Relaxed structures from a DFT study of atomic O adsorbed on amorphous InGaZnO4 with 6.9 OH per nm²

They can include metastable forms and reference structures, such as a clean host or a free molecule. Learned potentials proposed many of the starting structures, and made any amorphous part.

A slab (Ga12H14In12O56Zn12), relaxed in r2SCAN+rVV10 with the first 49 atoms held:
106
Lattice="10.829 0 0 0.3179 10.7511 0 0 0 29" pbc="T T F"
H 6.159 1.301 5.038
H 9.985 6.903 5
O 6.706 1.677 5.732
H 1.831 8.44 5.737
O 10.09 6.826 5.95
H 6.772 5.285 6.134
O 8.868 9.608 6.05
O 2.513 8.651 6.381
H 3.297 10.146 6.561
Zn 3.717 7.121 6.902
Zn 6.086 3.032 7.03
O 6.423 4.947 6.963
O 2.601 5.678 7.016
In 7.698 0.346 7.124
Zn 0.766 6.134 7.088
Ga 9.493 8.29 7.071
O 3.888 10.652 7.162
O 5.386 7.717 7.442
O 4.489 2.702 8.114
O 0.259 7.92 8.051
O 1.716 3.176 8.243
Zn 1.709 9.127 8.236
Ga 4.83 9.322 8.173
O 7.258 2.042 8.269
In 2.622 1.39 8.402
H 9.552 5.044 8.396
O 10.501 5.272 8.447
O 8.415 7.617 8.45
O 6.345 10.305 8.376
In 3.377 4.463 8.578
In 6.727 6.307 8.645
O 9.246 10.389 8.787
O 0.994 0.127 8.881
O 3.435 8.629 9.243
In 5.629 1.426 9.6
O 8.09 4.944 9.619
O 4.987 5.459 9.582
Ga 10.218 0.599 9.681
O 9.913 2.411 9.734
Zn 8.079 2.971 9.749
In 10.23 7.105 9.838
In 7.68 9.351 9.783
In 0.573 3.853 9.89
O 3.678 0.929 10.12
O 2.184 5.177 10.183
Zn 4.381 7.154 10.381
O 6.287 7.765 10.385
O 6.467 2.804 10.964
Zn 2.419 8.977 10.968
O 0.558 8.513 10.882
O 6.586 0.077 10.975
O 1.539 2.352 11.116
O 10.405 5.541 11.209
Zn 5.672 4.571 11.29
Ga 8.683 4.985 11.428
O 9.957 0.344 11.522
O 8.759 8.315 11.462
Ga 2.896 1.19 11.871
O 3.295 7.316 11.901
Ga 7.103 7.533 12.069
Ga 10.273 9.339 12.09
O 8.921 3.314 12.193
O 7.187 5.711 12.213
In 2.307 5.429 12.274
O 3.055 10.105 12.324
In 10.754 2.172 12.444
In 6.524 1.252 12.608
O 4.262 4.615 12.656
O 4.444 1.674 12.892
O 6.004 8.456 13.187
Zn 4.094 8.604 13.16
O 1.617 1.314 13.457
O 0.974 4.04 13.504
Ga 4.754 3.27 13.777
O 1.269 6.583 13.798
O 10.759 9.613 13.845
O 6.618 2.936 14.004
Ga 8.408 3.392 13.991
O 7.406 0.008 14.072
Zn 1.863 10.269 14.194
H 1.798 7.263 14.27
O 9.721 2.131 14.44
O 9.11 5.009 14.52
Ga 6.964 9.173 14.594
Zn 9.198 0.335 14.739
Ga 0.182 5.306 14.7
O 8.308 7.897 14.664
O 2.887 8.663 14.721
In 1.516 2.541 15.097
O 3.623 3.188 15.275
Zn 10.134 8.45 15.281
Ga 8.143 6.263 15.535
H 3.388 8.763 15.54
H 3.753 3.905 15.905
O 6.467 5.715 15.884
O 1.415 0.654 16.011
O 10.621 6.744 15.983
O 5.786 9.115 15.976
H 5.932 6.483 16.119
O 0.865 4.226 16.162
O 9.927 10.085 16.375
H 0.646 0.416 16.547
H 5.776 9.906 16.521
O 9.459 6.411 16.862
H 0.343 4.284 16.969
H 9.295 10.035 17.096

A slab (Ga12H14In12O56Zn12), relaxed in r2SCAN+rVV10 with the first 49 atoms held:
106
Lattice="10.829 0 0 0.3179 10.7511 0 0 0 29" pbc="T T F"
H 6.159 1.301 5.038
H 9.985 6.903 5
O 6.706 1.677 5.732
H 1.831 8.44 5.737
O 10.09 6.826 5.95
H 6.772 5.285 6.134
O 8.868 9.608 6.05
O 2.513 8.651 6.381
H 3.297 10.146 6.561
Zn 3.717 7.121 6.902
Zn 6.086 3.032 7.03
O 6.423 4.947 6.963
O 2.601 5.678 7.016
In 7.698 0.346 7.124
Zn 0.766 6.134 7.088
Ga 9.493 8.29 7.071
O 3.888 10.652 7.162
O 5.386 7.717 7.442
O 4.489 2.702 8.114
O 0.259 7.92 8.051
O 1.716 3.176 8.243
Zn 1.709 9.127 8.236
Ga 4.83 9.322 8.173
O 7.258 2.042 8.269
In 2.622 1.39 8.402
H 9.552 5.044 8.396
O 10.501 5.272 8.447
O 8.415 7.617 8.45
O 6.345 10.305 8.376
In 3.377 4.463 8.578
In 6.727 6.307 8.645
O 9.246 10.389 8.787
O 0.994 0.127 8.881
O 3.435 8.629 9.243
In 5.629 1.426 9.6
O 8.09 4.944 9.619
O 4.987 5.459 9.582
Ga 10.218 0.599 9.681
O 9.913 2.411 9.734
Zn 8.079 2.971 9.749
In 10.23 7.105 9.838
In 7.68 9.351 9.783
In 0.573 3.853 9.89
O 3.678 0.929 10.12
O 2.184 5.177 10.183
Zn 4.381 7.154 10.381
O 6.287 7.765 10.385
O 6.467 2.804 10.964
Zn 2.419 8.977 10.968
O 0.565 8.514 10.869
O 6.586 0.079 10.973
O 1.539 2.358 11.182
O 10.411 5.541 11.211
Zn 5.685 4.585 11.274
Ga 8.687 4.981 11.433
O 8.772 8.321 11.418
O 9.981 0.356 11.524
Ga 2.896 1.208 11.87
O 3.274 7.327 11.889
Ga 7.133 7.55 12.103
Ga 10.266 9.346 12.054
O 8.926 3.298 12.168
O 7.186 5.718 12.207
In 2.271 5.447 12.273
O 3.005 10.133 12.332
In 10.768 2.173 12.518
In 6.505 1.254 12.6
O 4.249 4.642 12.62
O 4.423 1.686 12.889
O 5.964 8.521 13.135
Zn 4.076 8.595 13.146
O 0.974 4.085 13.54
O 1.617 1.339 13.61
Ga 4.753 3.3 13.732
O 1.217 6.649 13.769
O 10.76 9.631 13.808
O 6.592 2.947 13.98
Ga 8.383 3.351 13.961
O 7.361 0.036 14.089
Zn 1.86 10.239 14.1
H 1.793 7.291 14.243
O 8.296 7.882 14.315
O 9.671 2.093 14.422
O 9.102 4.928 14.492
Ga 6.972 9.165 14.543
Zn 9.162 0.316 14.737
Ga 0.164 5.391 14.738
O 2.868 8.632 14.693
In 1.627 2.705 15.145
Zn 10.193 8.38 15.133
O 3.728 3.299 15.283
Ga 8.381 6.364 15.41
H 3.292 8.723 15.554
H 3.882 4.033 15.887
O 10.177 6.692 15.924
O 6.03 8.969 16.081
O 1.31 0.021 16.231
O 1.048 4.479 16.17
O 9.889 9.98 16.312
O 6.917 6.043 16.373
H 6.462 6.882 16.54
H 0.711 10.526 16.501
H 5.946 9.774 16.598
O 1.377 1.401 16.731
H 0.604 4.517 17.022
H 9.313 9.938 17.079

A slab (Ga12H14In12O56Zn12), relaxed in r2SCAN+rVV10 with the first 49 atoms held:
106
Lattice="10.829 0 0 0.3179 10.7511 0 0 0 29" pbc="T T F"
H 6.159 1.301 5.038
H 9.985 6.903 5
O 6.706 1.677 5.732
H 1.831 8.44 5.737
O 10.09 6.826 5.95
H 6.772 5.285 6.134
O 8.868 9.608 6.05
O 2.513 8.651 6.381
H 3.297 10.146 6.561
Zn 3.717 7.121 6.902
Zn 6.086 3.032 7.03
O 6.423 4.947 6.963
O 2.601 5.678 7.016
In 7.698 0.346 7.124
Zn 0.766 6.134 7.088
Ga 9.493 8.29 7.071
O 3.888 10.652 7.162
O 5.386 7.717 7.442
O 4.489 2.702 8.114
O 0.259 7.92 8.051
O 1.716 3.176 8.243
Zn 1.709 9.127 8.236
Ga 4.83 9.322 8.173
O 7.258 2.042 8.269
In 2.622 1.39 8.402
H 9.552 5.044 8.396
O 10.501 5.272 8.447
O 8.415 7.617 8.45
O 6.345 10.305 8.376
In 3.377 4.463 8.578
In 6.727 6.307 8.645
O 9.246 10.389 8.787
O 0.994 0.127 8.881
O 3.435 8.629 9.243
In 5.629 1.426 9.6
O 8.09 4.944 9.619
O 4.987 5.459 9.582
Ga 10.218 0.599 9.681
O 9.913 2.411 9.734
Zn 8.079 2.971 9.749
In 10.23 7.105 9.838
In 7.68 9.351 9.783
In 0.573 3.853 9.89
O 3.678 0.929 10.12
O 2.184 5.177 10.183
Zn 4.381 7.154 10.381
O 6.287 7.765 10.385
O 6.467 2.804 10.964
Zn 2.419 8.977 10.968
O 0.57 8.507 10.868
O 6.594 0.082 10.969
O 1.536 2.363 11.126
O 10.401 5.541 11.216
Zn 5.675 4.576 11.29
Ga 8.676 4.982 11.433
O 8.777 8.319 11.422
O 9.956 0.352 11.519
Ga 2.888 1.193 11.86
O 3.287 7.317 11.901
Ga 7.131 7.553 12.101
Ga 10.277 9.344 12.053
O 8.911 3.303 12.192
O 7.183 5.72 12.215
In 2.291 5.438 12.279
O 3.033 10.114 12.323
In 10.749 2.177 12.447
In 6.515 1.234 12.611
O 4.25 4.611 12.655
O 4.434 1.651 12.882
O 5.991 8.522 13.149
Zn 4.093 8.613 13.145
O 1.63 1.341 13.467
O 0.95 4.074 13.535
Ga 4.723 3.244 13.755
O 1.303 6.603 13.848
O 10.818 9.631 13.796
O 6.586 2.927 14.006
Ga 8.384 3.337 13.989
O 7.406 0.015 14.086
Zn 1.903 10.291 14.177
H 1.861 7.264 14.31
O 8.332 7.885 14.346
O 9.721 2.093 14.43
O 9.093 4.906 14.565
Ga 6.99 9.158 14.582
Zn 9.213 0.296 14.715
O 2.922 8.697 14.74
Ga 0.175 5.351 14.756
In 1.497 2.578 15.091
Zn 10.263 8.362 15.095
O 3.612 3.192 15.27
Ga 8.418 6.385 15.453
H 3.476 8.806 15.525
H 3.711 3.943 15.866
O 10.237 6.685 15.929
O 5.8 8.962 15.95
O 1.364 0.693 16.005
O 0.939 4.289 16.197
O 9.86 9.949 16.33
O 7.013 6.168 16.53
H 6.471 6.972 16.5
H 0.701 0.49 16.674
H 6.003 9.562 16.673
O 8.534 9.651 16.9
H 0.449 4.317 17.023
H 8.78 9.055 17.621
